Relaxed crystal structures

Zn3FeO4 (Cmcm), relaxed in r2SCAN+U:
{"group": "Cmcm", "cell": {"a": 6.506, "b": 10.695, "c": 5.561}, "sites": [["Zn", "4c", 0, 0.4441, 0.25], ["Zn", "8g", 0.2381, 0.7189, 0.25], ["Fe", "4a", 0, 0, 0], ["O", "4c", 0, 0.1369, 0.25], ["O", "4c", 0, 0.6234, 0.25], ["O", "8g", 0.2225, 0.895, 0.25]]}

Zn3FeO4 (Pmc21), relaxed in r2SCAN+U:
{"group": "Pmc2_1", "cell": {"a": 3.219, "b": 11.443, "c": 5.211}, "sites": [["Fe", "2a", 0, 0.0832, 0], ["Zn", "2b", 0.5, 0.3372, 0.0067], ["Zn", "2a", 0, 0.583, 0.0072], ["Zn", "2b", 0.5, 0.8291, 0.0043], ["O", "2a", 0, 0.0845, 0.397], ["O", "2b", 0.5, 0.3341, 0.3863], ["O", "2a", 0, 0.58, 0.3864], ["O", "2b", 0.5, 0.8246, 0.3846]]}

Zn3FeO4 (C222), relaxed in r2SCAN+U:
{"group": "C222", "cell": {"a": 3.121, "b": 5.557, "c": 10.97}, "sites": [["Zn", "2a", 0, 0, 0], ["Zn", "4k", 0.25, 0.25, 0.7329], ["Fe", "2c", 0.5, 0, 0.5], ["O", "4k", 0.25, 0.25, 0.382], ["O", "4k", 0.25, 0.25, 0.8944]]}

Zn3FeO4 (P-4m2), relaxed in r2SCAN+U:
{"group": "P-4m2", "cell": {"a": 3.194, "c": 9.387}, "sites": [["Fe", "1a", 0, 0, 0], ["Zn", "2f", 0.5, 0.5, 0.2544], ["Zn", "1d", 0, 0, 0.5], ["O", "2g", 0, 0.5, 0.8681], ["O", "2g", 0, 0.5, 0.3773]]}

Zn3FeO4 (P4/mmm), relaxed in r2SCAN+U:
{"group": "P4/mmm", "cell": {"a": 4.342, "c": 4.189}, "sites": [["Fe", "1a", 0, 0, 0], ["Zn", "1c", 0.5, 0.5, 0], ["Zn", "2e", 0, 0.5, 0.5], ["O", "1b", 0, 0, 0.5], ["O", "1d", 0.5, 0.5, 0.5], ["O", "2f", 0, 0.5, 0]]}

Zn3FeO4 (P21), relaxed in r2SCAN+U:
{"group": "P2_1", "cell": {"a": 3.231, "b": 5.195, "c": 56.966, "beta": 91.12}, "sites": [["Zn", "2a", 0.0057, 0, 0.0164], ["Zn", "2a", 0.0284, 0.5001, 0.0822], ["Zn", "2a", 0.0398, 0.0001, 0.1151], ["Zn", "2a", 0.0625, 0.5002, 0.1808], ["Zn", "2a", 0.074, 0.0002, 0.2137], ["Zn", "2a", 0.0961, 0.5003, 0.2794], ["Zn", "2a", 0.1093, 0.0002, 0.3125], ["Zn", "2a", 0.3703, 0.4964, 0.638], ["Zn", "2a", 0.3879, 0.9998, 0.6714], ["Zn", "2a", 0.4087, 0.5002, 0.7369], ["Zn", "2a", 0.4206, 0.0003, 0.7699], ["Zn", "2a", 0.4431, 0.5002, 0.8356], ["Zn", "2a", 0.4545, 0.0001, 0.8685], ["Zn", "2a", 0.4772, 0.5, 0.9343], ["Zn", "2a", 0.4886, 0, 0.9671], ["Fe", "2a", 0.0651, 0.9797, 0.413], ["Fe", "2a", 0.08, 0.9644, 0.5168], ["Fe", "2a", 0.1362, 0.4863, 0.3795], ["Fe", "2a", 0.4538, 0.9741, 0.4648], ["Fe", "2a", 0.4681, 0.9793, 0.5692], ["O", "2a", 0.0057, 0.3806, 0.0164], ["O", "2a", 0.0124, 0.3768, 0.4119], ["O", "2a", 0.0168, 0.3722, 0.5162], ["O", "2a", 0.0284, 0.8807, 0.0822], ["O", "2a", 0.0398, 0.3807, 0.115], ["O", "2a", 0.0626, 0.8809, 0.1809], ["O", "2a", 0.0738, 0.3808, 0.2136], ["O", "2a", 0.097, 0.8811, 0.2797], ["O", "2a", 0.106, 0.3805, 0.3121], ["O", "2a", 0.1368, 0.8877, 0.3794], ["O", "2a", 0.3849, 0.3807, 0.6708], ["O", "2a", 0.3864, 0.8785, 0.6389], ["O", "2a", 0.4096, 0.8808, 0.7371], ["O", "2a", 0.4195, 0.3775, 0.5678], ["O", "2a", 0.4203, 0.381, 0.7697], ["O", "2a", 0.4354, 0.3774, 0.4636], ["O", "2a", 0.4432, 0.8808, 0.8357], ["O", "2a", 0.4545, 0.3808, 0.8684], ["O", "2a", 0.4772, 0.8807, 0.9343], ["O", "2a", 0.4886, 0.3806, 0.9671]]}

Zn3FeO4 (P21), relaxed in r2SCAN+U:
{"group": "P2_1", "cell": {"a": 3.223, "b": 5.203, "c": 11.436, "beta": 91}, "sites": [["Fe", "2a", 0.9638, 0, 0.0817], ["Zn", "2a", 0.4903, 0.0106, 0.3368], ["Zn", "2a", 0.0058, 0.0111, 0.5827], ["Zn", "2a", 0.5225, 0.0076, 0.8289], ["O", "2a", 0.9717, 0.3999, 0.0847], ["O", "2a", 0.4891, 0.3907, 0.3344], ["O", "2a", 0.0043, 0.3909, 0.5804], ["O", "2a", 0.5166, 0.389, 0.8253]]}

Zn3FeO4 (P1), relaxed in r2SCAN+U:
{"group": "P1", "cell": {"a": 3.209, "b": 3.235, "c": 31.641, "alpha": 88, "beta": 88.53, "gamma": 60.8}, "sites": [["Zn", "1a", 0, 0, 0], ["Zn", "1a", 0.0185, 0.0476, 0.8348], ["Zn", "1a", 0.037, 0.095, 0.6696], ["Zn", "1a", 0.0569, 0.1416, 0.5044], ["Zn", "1a", 0.3245, 0.319, 0.0828], ["Zn", "1a", 0.6488, 0.6377, 0.1656], ["Zn", "1a", 0.6759, 0.6869, 0.9174], ["Zn", "1a", 0.6944, 0.7343, 0.7522], ["Zn", "1a", 0.713, 0.7816, 0.587], ["Fe", "1a", 0.3359, 0.3482, 0.3357], ["Fe", "1a", 0.6987, 0.7464, 0.4207], ["Fe", "1a", 0.9525, 0.9479, 0.2508], ["O", "1a", 0.0116, 0.0314, 0.897], ["O", "1a", 0.0178, 0.0186, 0.3128], ["O", "1a", 0.0302, 0.0788, 0.7318], ["O", "1a", 0.0487, 0.1261, 0.5666], ["O", "1a", 0.3177, 0.3052, 0.1452], ["O", "1a", 0.3792, 0.4169, 0.3979], ["O", "1a", 0.6379, 0.6225, 0.2278], ["O", "1a", 0.6689, 0.6674, 0.9796], ["O", "1a", 0.6873, 0.7148, 0.8145], ["O", "1a", 0.7059, 0.7622, 0.6492], ["O", "1a", 0.7255, 0.8103, 0.4838], ["O", "1a", 0.9934, 0.9864, 0.0624]]}

Zn3FeO4 (Pca21), relaxed in r2SCAN+U:
{"group": "Pca2_1", "cell": {"a": 5.586, "b": 13.223, "c": 5.192}, "sites": [["Fe", "4a", 0.075, 0.0614, 0], ["Zn", "4a", 0.5866, 0.1928, 0.0179], ["Zn", "4a", 0.0851, 0.3159, 0.0213], ["Zn", "4a", 0.5842, 0.4385, 0.0217], ["O", "4a", 0.0714, 0.0682, 0.4027], ["O", "4a", 0.5774, 0.1932, 0.4001], ["O", "4a", 0.0804, 0.3156, 0.4019], ["O", "4a", 0.5812, 0.4387, 0.4023]]}

Zn3FeO4 (Pm), relaxed in r2SCAN+U:
{"group": "Pm", "cell": {"a": 5.717, "b": 3.221, "c": 5.216, "beta": 89.1}, "sites": [["Fe", "1a", 0.333, 0, 0], ["Zn", "1b", 0.8326, 0.5, 0.0107], ["Zn", "1a", 0.6706, 0, 0.5111], ["Zn", "1b", 0.1685, 0.5, 0.5021], ["O", "1a", 0.3438, 0, 0.3938], ["O", "1b", 0.8396, 0.5, 0.39], ["O", "1a", 0.6697, 0, 0.8919], ["O", "1b", 0.1546, 0.5, 0.8815]]}
